Relaxed point defects in Lu2Mo3O12 (Pbcn)

Each is one defect in a periodic cell, named by the atoms that it adds and removes. Nearby atoms may have rearranged, and its site needn't be the most stable one. Unless it was free, the lattice is the bulk crystal's, which may come from another functional.

Mo in place of one O atom (Lu8Mo13O47, charge -2), loosely relaxed in r2SCAN:
68
Lattice="0 9.8765 0 0 0 9.9828 13.7526 0 0" pbc="T T T"
O 10.394 3.067 0.219
O 3.214 6.867 0.244
O 10.152 8.201 0.183
O 13.201 3.18 0.394
Lu 5.248 7.543 0.379
Lu 1.536 2.395 0.61
O 7.352 8.072 0.763
Mo 3.552 4.881 0.932
O 11.618 5.548 0.898
O 8.709 0.704 0.951
Mo 11.724 3.8 1.106
O 7.67 3.786 1.243
Mo 8.867 8.843 1.209
O 5.448 5.6 1.484
O 1.111 0.417 1.567
O 12.804 8.327 1.589
O 4.762 8.496 2.293
Mo 6.701 4.617 2.473
O 1.198 3.105 2.614
Mo 13.742 9.436 2.605
O 11.62 3.405 2.837
O 9.203 8.506 2.912
Mo 2.488 4.365 3.002
O 12.635 0.721 3.375
O 7.563 5.927 3.372
O 6.457 3.385 3.742
O 1.826 5.88 3.826
O 0.865 8.602 3.868
Mo 4.909 8.872 4.011
O 4.694 0.723 4.219
O 3.689 3.619 4.18
O 6.52 8.431 4.558
Lu 11.994 2.321 4.694
Lu 8.461 7.376 4.671
O 3.704 8.018 4.977
O 10.019 1.816 5.195
O 10.465 6.555 5.191
Lu 5.156 2.598 5.265
Lu 1.717 7.216 5.441
O 7.168 1.549 5.831
O 12.053 4.196 5.809
O 13.297 6.762 5.784
O 8.927 9.142 5.954
Mo 8.782 0.999 6.218
Mo 11.806 5.927 6.166
O 12.985 1.227 6.314
O 7.692 6.299 6.405
O 5.681 4.26 6.64
O 1.251 9.06 6.753
O 4.357 1.583 7.147
O 2.316 6.194 7.358
Mo 0.067 0.215 7.535
Mo 6.822 5.258 7.527
O 9.103 1.356 7.913
O 11.485 6.21 7.882
O 8.005 4.206 8.31
O 12.669 9.049 8.399
O 0.874 1.247 8.691
O 5.946 6.252 8.692
Mo 4.766 1.105 8.804
O 4.957 9.217 8.988
Mo 1.969 5.951 9.12
O 6.317 1.847 9.249
O 2.295 4.096 9.44
O 0.342 6.466 9.583
Lu 8.349 2.494 9.676
Lu 12.119 7.344 9.72
O 3.567 1.677 9.97

Mo in place of one O atom (Lu8Mo13O47, charge +3, atomic moments summing to 2.7 μB), loosely relaxed in r2SCAN:
68
Lattice="0 9.8765 0 0 0 9.9828 13.7526 0 0" pbc="T T T"
O 3.342 6.553 0.077
O 3.734 2.448 0.219
O 10.075 8.123 0.22
O 10.376 3.418 0.267
Lu 1.346 2.265 0.384
O 13.153 3.07 0.395
Lu 5.276 7.69 0.359
Mo 3.735 4.533 0.641
O 7.284 8.186 0.802
O 11.998 5.66 0.916
O 8.832 0.724 0.957
Mo 11.799 3.934 1.142
Mo 8.858 8.868 1.251
O 12.745 8.51 1.44
O 1.183 0.44 1.458
O 7.795 3.582 1.466
O 5.411 5.186 1.621
O 4.664 8.34 2.319
O 1.279 3.141 2.54
Mo 13.741 9.499 2.482
Mo 6.863 4.554 2.563
O 11.684 3.538 2.862
O 9.17 8.533 2.949
Mo 2.535 4.207 3.093
O 7.813 5.889 3.174
O 12.741 0.818 3.309
O 0.843 8.502 3.646
O 1.929 5.696 3.776
O 6.383 3.539 3.899
Mo 4.882 8.748 4.036
O 3.643 3.404 4.172
O 4.754 0.61 4.327
O 6.465 8.2 4.526
Lu 11.868 2.303 4.663
Lu 8.514 7.352 4.722
O 3.661 7.904 4.986
O 9.91 1.699 5.129
O 10.478 6.512 5.206
Lu 1.587 7.326 5.28
Lu 5.225 2.444 5.437
O 13.34 6.525 5.653
O 11.892 4.089 5.896
O 7.131 1.529 5.956
O 8.836 9.081 6.04
Mo 11.802 5.836 6.154
Mo 8.762 0.941 6.257
O 12.965 1.269 6.26
O 7.617 6.169 6.363
O 1.12 9.019 6.593
O 5.566 4.198 6.767
O 2.26 6.304 7.263
Mo 0.057 0.256 7.434
O 4.368 1.668 7.404
Mo 6.737 5.248 7.569
O 9.188 1.357 7.913
O 11.58 6.219 7.863
O 7.862 4.214 8.439
O 12.658 9.194 8.377
O 1.064 1.253 8.511
O 5.876 6.301 8.732
Mo 1.953 6.056 8.943
Mo 4.753 1.366 9.078
O 6.406 1.786 9.338
O 1.987 4.287 9.391
O 0.477 6.819 9.362
O 4.555 9.518 9.422
Lu 12.029 7.46 9.631
Lu 8.539 2.498 9.667

Mo in place of one O atom (Lu8Mo13O47, charge +1, atomic moments summing to 0.9 μB), loosely relaxed in r2SCAN:
68
Lattice="0 9.8765 0 0 0 9.9828 13.7526 0 0" pbc="T T T"
O 3.781 2.468 0.148
O 3.366 6.661 0.162
O 10.114 8.097 0.205
O 10.338 3.28 0.307
Lu 5.215 7.737 0.297
O 13.083 2.927 0.422
Lu 1.388 2.308 0.533
Mo 3.5 4.613 0.66
O 7.298 8.124 0.756
O 8.784 0.686 0.886
O 11.932 5.549 0.921
Mo 11.766 3.819 1.173
Mo 8.859 8.831 1.196
O 7.72 3.636 1.362
O 12.779 8.45 1.545
O 1.223 0.408 1.59
O 5.313 5.138 1.601
O 4.721 8.415 2.298
Mo 6.8 4.592 2.495
O 1.103 3.173 2.581
Mo 0.028 9.453 2.59
O 11.645 3.463 2.908
O 9.178 8.537 2.905
Mo 2.467 4.243 2.968
O 7.745 5.959 3.087
O 12.745 0.765 3.401
O 1.941 5.768 3.777
O 0.861 8.5 3.797
O 6.439 3.57 3.857
O 3.703 3.461 4.002
Mo 4.909 8.799 4.02
O 4.781 0.661 4.294
O 6.498 8.257 4.513
Lu 11.969 2.293 4.734
Lu 8.514 7.362 4.66
O 3.697 7.963 4.98
O 9.975 1.731 5.131
O 10.479 6.549 5.214
Lu 5.158 2.552 5.338
Lu 1.684 7.194 5.366
O 13.329 6.585 5.704
O 7.148 1.613 5.833
O 11.913 4.126 5.911
O 8.814 9.126 5.957
Mo 8.749 0.988 6.189
Mo 11.801 5.874 6.18
O 13.055 1.255 6.34
O 7.656 6.182 6.309
O 5.574 4.264 6.727
O 1.193 8.967 6.683
O 4.339 1.725 7.306
O 2.351 6.184 7.308
Mo 0.122 0.197 7.517
Mo 6.765 5.284 7.531
O 9.137 1.372 7.862
O 11.558 6.231 7.89
O 7.887 4.233 8.392
O 12.687 9.118 8.413
O 1.09 1.161 8.643
O 5.955 6.377 8.677
Mo 4.729 1.421 8.991
Mo 1.978 5.992 9.024
O 6.404 1.797 9.235
O 1.856 4.167 9.445
O 4.538 9.563 9.368
O 0.474 6.731 9.526
Lu 8.474 2.488 9.635
Lu 12.129 7.393 9.712

Mo in place of one O atom (Lu8Mo13O47, charge +5, atomic moments summing to 0.9 μB), loosely relaxed in r2SCAN:
68
Lattice="0 9.8765 0 0 0 9.9828 13.7526 0 0" pbc="T T T"
O 3.352 6.47 0.058
O 3.809 2.667 0.184
Lu 5.259 7.826 0.243
O 10 8.197 0.247
Lu 1.299 2.283 0.331
O 10.424 3.404 0.313
O 13.226 3.266 0.437
Mo 3.864 4.589 0.579
O 7.22 8.233 0.754
O 11.904 5.768 0.943
O 8.759 0.765 1.037
Mo 11.809 4.038 1.181
Mo 8.784 8.903 1.291
O 1.168 0.475 1.401
O 7.839 3.566 1.444
O 12.69 8.597 1.408
O 5.282 4.903 1.635
O 4.645 8.183 2.253
O 1.452 3.167 2.442
Mo 13.719 9.55 2.442
Mo 6.959 4.434 2.621
O 11.719 3.639 2.899
O 9.035 8.49 2.979
Mo 2.635 4.227 3.101
O 7.856 5.763 3.236
O 12.762 0.89 3.278
O 0.827 8.517 3.582
O 1.955 5.644 3.803
O 6.494 3.378 3.893
Mo 4.861 8.657 3.976
O 3.753 3.431 4.16
O 4.804 0.531 4.256
O 6.414 8.058 4.488
Lu 11.855 2.335 4.66
Lu 8.504 7.341 4.815
O 3.616 7.865 4.928
O 9.893 1.682 5.088
Lu 1.497 7.385 5.235
O 10.418 6.436 5.259
Lu 5.272 2.324 5.435
O 13.299 6.528 5.595
O 7.155 1.475 6.009
O 11.905 4.067 5.958
O 8.878 9.055 6.074
O 12.957 1.235 6.205
Mo 11.793 5.816 6.172
Mo 8.809 0.917 6.259
O 7.525 6.2 6.482
O 1.135 9.015 6.613
O 5.608 4.098 6.793
O 2.119 6.319 7.279
Mo 0.056 0.279 7.406
O 4.346 1.646 7.367
Mo 6.712 5.18 7.645
O 9.294 1.332 7.899
O 11.629 6.241 7.878
O 1.069 1.339 8.436
O 12.666 9.243 8.381
O 7.89 4.179 8.47
Mo 1.86 6.106 8.95
O 5.776 6.095 8.917
Mo 4.783 1.47 9.027
O 6.448 1.809 9.233
O 0.425 6.867 9.436
O 2.095 4.36 9.493
O 4.49 9.67 9.455
Lu 8.665 2.449 9.624
Lu 11.932 7.54 9.622

Mo in place of one O atom (Lu8Mo13O47, charge -1, atomic moments summing to 0.8 μB), loosely relaxed in r2SCAN:
68
Lattice="0 9.8765 0 0 0 9.9828 13.7526 0 0" pbc="T T T"
O 3.57 1.769 0.017
O 10.392 3.055 0.236
O 10.144 8.205 0.194
O 3.208 6.818 0.267
O 13.18 3.2 0.385
Lu 5.252 7.523 0.392
Lu 1.474 2.381 0.586
O 7.35 8.044 0.781
O 8.676 0.692 0.946
Mo 3.557 4.839 0.86
O 11.593 5.554 0.906
Mo 11.709 3.81 1.115
Mo 8.857 8.839 1.217
O 7.693 3.776 1.251
O 5.442 5.525 1.492
O 1.116 0.419 1.569
O 12.813 8.326 1.586
O 4.757 8.484 2.293
Mo 6.768 4.643 2.498
O 1.197 3.126 2.595
Mo 13.744 9.436 2.604
O 11.624 3.416 2.844
O 9.21 8.529 2.918
Mo 2.486 4.381 2.966
O 12.637 0.722 3.366
O 7.655 5.952 3.354
O 6.482 3.404 3.747
O 1.855 5.894 3.794
O 0.87 8.604 3.866
Mo 4.919 8.866 4.01
O 3.711 3.616 4.094
O 4.708 0.718 4.225
O 6.53 8.415 4.541
Lu 11.988 2.314 4.694
Lu 8.493 7.395 4.693
O 3.721 8.007 4.979
O 10.003 1.829 5.189
O 10.497 6.573 5.203
Lu 5.156 2.602 5.251
Lu 1.727 7.23 5.427
O 7.162 1.564 5.822
O 12.042 4.188 5.819
O 13.32 6.734 5.788
O 8.919 9.162 5.968
Mo 8.773 1.017 6.213
Mo 11.822 5.918 6.173
O 12.972 1.211 6.311
O 7.691 6.301 6.405
O 5.668 4.269 6.625
O 1.247 9.054 6.74
O 4.38 1.592 7.183
O 2.332 6.234 7.39
Mo 0.058 0.199 7.525
Mo 6.812 5.261 7.518
O 9.087 1.37 7.905
O 11.501 6.19 7.886
O 7.979 4.2 8.307
O 12.667 9.027 8.389
O 0.864 1.227 8.688
O 5.935 6.248 8.69
Mo 4.756 1.136 8.847
Mo 1.952 5.927 9.118
O 4.892 9.25 9.057
O 6.314 1.843 9.272
O 2.241 4.078 9.398
O 0.332 6.434 9.593
Lu 8.362 2.498 9.681
Lu 12.108 7.344 9.726

Mo in place of one Lu atom (Lu7Mo13O48, charge +3), loosely relaxed in r2SCAN:
68
Lattice="0 9.8765 0 0 0 9.9828 13.7526 0 0" pbc="T T T"
O 10.552 3.132 0.152
Mo 1.566 2.462 0.303
O 10.167 8.11 0.255
Lu 5.278 7.385 0.359
O 13.475 3.054 0.588
O 7.292 8.154 0.642
O 8.807 0.697 0.915
O 11.913 5.522 0.856
Mo 11.856 3.795 1.09
Mo 8.829 8.835 1.175
O 13.05 8.615 1.322
O 7.744 3.662 1.372
O 1.184 0.975 1.469
O 5.693 5.687 1.645
O 2.101 3.438 1.848
O 4.552 8.5 2.128
Mo 0.096 9.678 2.439
Mo 6.859 4.673 2.509
O 11.599 3.459 2.78
O 9.055 8.508 2.881
O 12.665 0.754 3.279
O 8.004 5.698 3.35
O 1 8.739 3.598
O 5.992 3.646 3.651
Mo 1.94 3.839 3.685
Mo 4.851 8.794 3.844
O 1.831 5.552 4.01
O 4.826 0.648 4.178
O 0.478 3.07 4.203
O 6.406 8.13 4.287
O 3.238 3.171 4.607
Lu 12.088 2.444 4.701
Lu 8.442 7.389 4.698
O 3.605 8 4.821
O 10.463 6.662 5.19
O 10.156 1.746 5.25
Lu 5.282 2.469 5.307
Lu 1.621 7.391 5.302
O 13.276 6.863 5.58
O 7.284 1.724 5.688
O 11.982 4.292 5.808
O 8.793 9.173 5.937
Mo 11.809 6.031 6.102
Mo 8.825 1.029 6.186
O 7.659 6.153 6.323
O 13.02 1.257 6.371
O 5.595 4.152 6.678
O 1.229 9.125 6.755
O 2.129 6.168 7.136
O 4.511 1.444 7.243
Mo 6.78 5.183 7.492
Mo 0.092 0.297 7.562
O 11.591 6.342 7.832
O 9.052 1.355 7.899
O 7.916 4.153 8.367
O 12.698 9.172 8.397
O 5.931 6.247 8.611
O 0.923 1.42 8.809
Mo 1.93 5.853 8.844
Mo 4.739 1.119 8.93
O 1.816 4.009 9.222
O 4.744 9.283 9.181
O 0.458 6.612 9.345
O 6.263 1.778 9.423
Lu 8.446 2.481 9.685
O 3.227 6.559 9.747
Lu 12.082 7.394 9.663
O 3.288 1.878 9.918

Mo in place of one Lu atom (Lu7Mo13O48, charge +2, atomic moments summing to 0.9 μB), loosely relaxed in r2SCAN:
68
Lattice="0 9.8765 0 0 0 9.9828 13.7526 0 0" pbc="T T T"
O 10.543 3.107 0.169
O 10.152 8.095 0.229
Mo 1.566 2.453 0.317
Lu 5.238 7.38 0.358
O 13.467 3.03 0.588
O 7.287 8.113 0.66
O 11.911 5.504 0.835
O 8.776 0.674 0.888
Mo 11.862 3.78 1.092
Mo 8.825 8.812 1.16
O 13.019 8.6 1.349
O 7.728 3.667 1.354
O 1.175 0.934 1.521
O 5.675 5.683 1.66
O 2.081 3.508 1.89
O 4.552 8.489 2.143
Mo 6.856 4.675 2.505
Mo 0.093 9.671 2.457
O 11.604 3.471 2.788
O 9.081 8.5 2.868
O 12.661 0.757 3.305
O 8.009 5.706 3.33
O 1.009 8.722 3.61
O 6.017 3.646 3.663
Mo 1.931 3.865 3.688
Mo 4.857 8.79 3.858
O 1.845 5.59 4.001
O 4.83 0.646 4.183
O 0.458 3.118 4.234
O 6.424 8.137 4.287
O 3.253 3.19 4.597
Lu 12.112 2.433 4.713
Lu 8.461 7.39 4.683
O 3.633 7.994 4.852
O 10.133 1.766 5.227
O 10.462 6.666 5.188
Lu 5.244 2.478 5.313
Lu 1.622 7.387 5.312
O 13.277 6.823 5.592
O 7.268 1.733 5.674
O 11.929 4.279 5.841
O 8.789 9.185 5.909
Mo 11.798 6.022 6.117
Mo 8.813 1.044 6.164
O 7.665 6.157 6.311
O 12.994 1.255 6.372
O 5.609 4.154 6.69
O 1.24 9.122 6.737
O 2.127 6.155 7.117
O 4.512 1.437 7.234
Mo 6.805 5.183 7.491
Mo 0.098 0.29 7.557
O 11.569 6.349 7.838
O 9.043 1.363 7.881
O 7.954 4.152 8.347
O 12.7 9.158 8.404
O 5.98 6.245 8.629
O 0.933 1.379 8.756
Mo 1.93 5.854 8.837
Mo 4.736 1.132 8.929
O 1.828 4.064 9.19
O 4.771 9.294 9.195
O 0.447 6.614 9.344
O 6.26 1.808 9.412
Lu 8.451 2.475 9.677
O 3.245 6.586 9.724
Lu 12.117 7.408 9.67
O 3.306 1.879 9.91

One interstitial Mo atom (Lu8Mo13O48, charge +6), loosely relaxed in r2SCAN:
69
Lattice="0 9.877 0 0 0 9.9825 13.7534 0 0" pbc="T T T"
Lu 5.475 7.297 0.056
Lu 1.454 2.76 0.184
O 10.549 3.388 0.202
O 10.307 8.248 0.236
O 7.407 8.167 0.39
O 3.919 1.891 0.679
O 8.853 0.733 0.901
O 13.356 3.252 0.922
O 11.934 5.769 1.008
Mo 8.893 8.855 1.069
O 5.796 5.403 1.168
O 13.405 9.159 1.189
Mo 11.778 4.049 1.274
O 7.742 3.456 1.393
O 4.79 7.9 2.14
O 2.469 3.617 2.189
O 2.011 1.092 2.253
Mo 6.593 4.366 2.291
Mo 3.68 2.001 2.515
Mo 0.386 9.848 2.585
O 8.961 8.364 2.763
O 5.154 3.11 2.878
O 11.404 3.687 2.951
O 4.493 0.627 3.399
O 13.006 0.974 3.418
O 7.409 5.372 3.442
O 0.924 8.562 3.6
Mo 4.881 8.581 3.711
Mo 1.892 3.939 3.941
O 0.277 3.534 4.246
O 6.406 8.207 4.403
O 3.092 2.621 4.492
O 2.231 5.524 4.451
Lu 8.55 7.252 4.57
O 3.622 7.99 4.725
Lu 11.894 2.523 4.769
O 9.924 1.686 5.088
O 10.525 6.7 5.176
O 6.993 1.444 5.488
Lu 1.534 7.486 5.462
Lu 5.108 2.325 5.616
O 13.366 6.581 5.595
O 8.745 9.054 5.785
Mo 8.65 0.901 6.014
O 11.734 4.253 6.033
O 5.692 4.175 6.218
O 7.885 6.026 6.247
Mo 11.794 6.011 6.184
O 12.976 1.499 6.405
O 1.222 9.335 6.51
O 2.312 6.518 7.215
Mo 6.839 5.101 7.272
Mo 0.117 0.435 7.477
O 4.403 1.642 7.529
O 8.88 1.28 7.711
O 11.639 6.492 7.871
O 7.782 4.017 8.275
O 5.898 6.196 8.268
O 12.778 9.245 8.311
O 1.105 1.346 8.682
Mo 2.096 6.151 8.916
Mo 4.918 1.163 9.142
O 2.214 4.371 9.146
O 4.882 9.335 9.258
O 6.512 1.682 9.389
O 0.549 6.737 9.462
Lu 8.724 2.451 9.568
Lu 12.265 7.557 9.67
O 3.348 6.938 9.844

One interstitial Mo atom (Lu8Mo13O48, charge +5, atomic moments summing to 0.9 μB), loosely relaxed in r2SCAN:
69
Lattice="0 9.877 0 0 0 9.9825 13.7534 0 0" pbc="T T T"
Lu 5.494 7.312 0.053
Lu 1.544 2.726 0.172
O 10.57 3.363 0.164
O 10.364 8.218 0.265
O 7.469 8.132 0.355
O 3.807 1.913 0.617
O 8.905 0.7 0.911
O 13.384 3.177 0.885
O 12.004 5.722 0.963
O 5.877 5.384 1.086
Mo 8.932 8.822 1.073
Mo 11.824 4 1.227
O 13.436 9.183 1.153
O 7.814 3.449 1.497
O 2.38 3.716 2.141
O 4.818 7.891 2.126
O 1.954 1.142 2.313
Mo 6.597 4.378 2.285
Mo 0.371 0.002 2.575
Mo 3.632 2.065 2.608
O 5.117 3.169 2.822
O 8.968 8.324 2.766
O 11.423 3.654 2.902
O 12.933 0.944 3.408
O 4.55 0.616 3.494
O 7.343 5.41 3.462
O 0.89 8.572 3.576
Mo 4.881 8.624 3.69
Mo 1.883 3.941 3.9
O 0.27 3.504 4.213
O 2.161 5.546 4.409
O 6.408 8.267 4.415
O 3.105 2.665 4.548
Lu 8.492 7.269 4.595
O 3.609 8.029 4.704
Lu 11.901 2.536 4.754
O 9.936 1.705 5.144
O 10.494 6.729 5.185
Lu 1.545 7.509 5.42
O 7.018 1.461 5.553
O 13.339 6.652 5.595
Lu 5.069 2.234 5.672
O 8.752 9.063 5.818
O 11.743 4.291 5.99
Mo 8.662 0.91 6.067
O 5.675 4.115 6.236
O 7.883 5.953 6.225
Mo 11.78 6.047 6.176
O 12.966 1.51 6.392
O 1.216 9.347 6.49
O 2.346 6.53 7.158
Mo 6.818 5.065 7.27
Mo 0.099 0.43 7.459
O 4.404 1.641 7.607
O 8.887 1.274 7.769
O 11.629 6.49 7.876
O 5.906 6.215 8.231
O 7.758 4.011 8.312
O 12.752 9.226 8.273
O 1.069 1.322 8.675
Mo 2.123 6.119 8.847
O 2.177 4.335 9.02
Mo 4.895 1.183 9.245
O 0.585 6.731 9.401
O 4.876 9.345 9.367
O 6.486 1.732 9.542
Lu 8.693 2.448 9.619
Lu 12.318 7.545 9.663
O 3.39 6.842 9.805

O in place of one Mo atom (Lu8Mo11O49, charge +4), loosely relaxed in r2SCAN:
68
Lattice="0 9.877 0 0 0 9.9825 13.7534 0 0" pbc="T T T"
O 10.149 8.17 0.176
Lu 1.691 2.434 0.326
O 10.639 3.14 0.267
Lu 5.299 7.431 0.251
O 7.332 8.121 0.688
O 11.892 5.65 0.828
O 8.768 0.718 0.916
O 13.481 3.251 0.922
Mo 11.883 3.938 1.229
Mo 8.866 8.847 1.166
O 7.714 3.69 1.285
O 12.97 8.75 1.353
O 5.658 5.685 1.59
O 1.369 0.773 1.724
O 4.594 8.496 2.064
Mo 6.793 4.636 2.442
O 3.121 2.733 2.487
Mo 0.137 9.67 2.531
O 9.174 8.487 2.865
O 11.583 3.717 2.971
O 12.834 0.922 3.397
O 2.662 3.522 3.385
O 7.92 5.631 3.364
O 5.894 3.561 3.545
O 0.896 8.55 3.663
Mo 4.828 8.75 3.786
O 4.65 0.587 4.186
O 0.358 5.167 4.243
O 6.439 8.203 4.209
O 3.186 3.454 4.556
O 0.179 3.998 4.564
Lu 8.435 7.379 4.606
Lu 11.882 2.374 4.678
O 3.634 7.803 4.705
O 9.975 1.646 5.059
O 10.448 6.576 5.149
Lu 5.297 2.367 5.279
O 13.411 6.444 5.287
Lu 1.67 7.59 5.455
O 7.202 1.525 5.709
O 11.798 4.205 5.973
O 8.84 9.056 5.961
Mo 11.765 5.946 6.077
Mo 8.791 0.917 6.164
O 12.92 1.396 6.319
O 7.696 6.173 6.278
O 5.723 4.114 6.547
O 1.143 9.191 6.695
O 4.518 1.504 7.139
O 2.077 6.182 7.061
Mo 6.874 5.14 7.433
Mo 13.74 0.394 7.512
O 11.715 6.494 7.724
O 9.161 1.345 7.826
O 8.086 4.141 8.242
O 12.588 9.273 8.363
O 6.025 6.132 8.611
O 0.861 1.411 8.653
Mo 4.945 1.134 8.817
Mo 1.967 6.049 8.839
O 5.034 9.262 9.036
O 6.52 1.826 9.186
O 0.46 6.793 9.343
O 2.023 4.365 9.381
Lu 8.598 2.501 9.638
O 3.283 6.902 9.619
Lu 12.167 7.537 9.697
O 3.724 1.809 9.891

O in place of one Mo atom (Lu8Mo11O49, charge +3, atomic moments summing to 0.8 μB), loosely relaxed in r2SCAN:
68
Lattice="0 9.877 0 0 0 9.9825 13.7534 0 0" pbc="T T T"
Lu 5.335 7.428 0.237
O 10.163 8.165 0.189
Lu 1.684 2.436 0.318
O 10.61 3.135 0.294
O 11.894 5.637 0.832
O 7.349 8.101 0.752
O 8.781 0.705 0.948
O 13.453 3.23 0.904
Mo 11.864 3.924 1.234
Mo 8.877 8.844 1.197
O 7.65 3.683 1.277
O 12.982 8.741 1.338
O 5.597 5.684 1.632
O 1.317 0.805 1.767
O 4.6 8.522 2.048
O 3.182 2.814 2.426
Mo 6.76 4.643 2.445
Mo 0.11 9.66 2.542
O 9.213 8.493 2.896
O 11.595 3.703 2.989
O 2.782 3.662 3.302
O 7.907 5.644 3.327
O 12.761 0.855 3.424
O 5.905 3.566 3.582
O 0.885 8.541 3.671
Mo 4.854 8.812 3.754
O 4.674 0.651 4.113
O 6.464 8.28 4.196
O 0.485 5.161 4.263
O 3.297 3.592 4.48
O 0.276 4.012 4.572
Lu 8.408 7.361 4.596
Lu 11.776 2.325 4.656
O 3.655 7.882 4.707
O 9.904 1.606 5.101
O 10.487 6.581 5.131
Lu 5.307 2.38 5.323
O 13.465 6.431 5.272
Lu 1.728 7.659 5.482
O 7.152 1.432 5.81
O 11.838 4.191 5.93
Mo 11.793 5.935 6.047
O 8.833 8.992 6.022
Mo 8.754 0.846 6.235
O 12.883 1.437 6.315
O 7.732 6.167 6.284
O 5.765 4.098 6.59
O 1.122 9.255 6.686
O 4.442 1.449 7.106
O 2.094 6.218 7.05
Mo 6.927 5.128 7.448
Mo 13.684 0.416 7.508
O 11.731 6.473 7.691
O 9.158 1.267 7.885
O 8.149 4.128 8.234
O 12.538 9.253 8.313
O 6.086 6.118 8.636
O 0.782 1.411 8.676
Mo 4.913 1.096 8.777
Mo 1.967 6.052 8.83
O 5.018 9.236 9.006
O 6.47 1.816 9.143
O 1.972 4.359 9.338
O 0.467 6.82 9.316
O 3.284 6.866 9.63
Lu 8.539 2.482 9.66
Lu 12.152 7.517 9.699
O 3.673 1.764 9.859
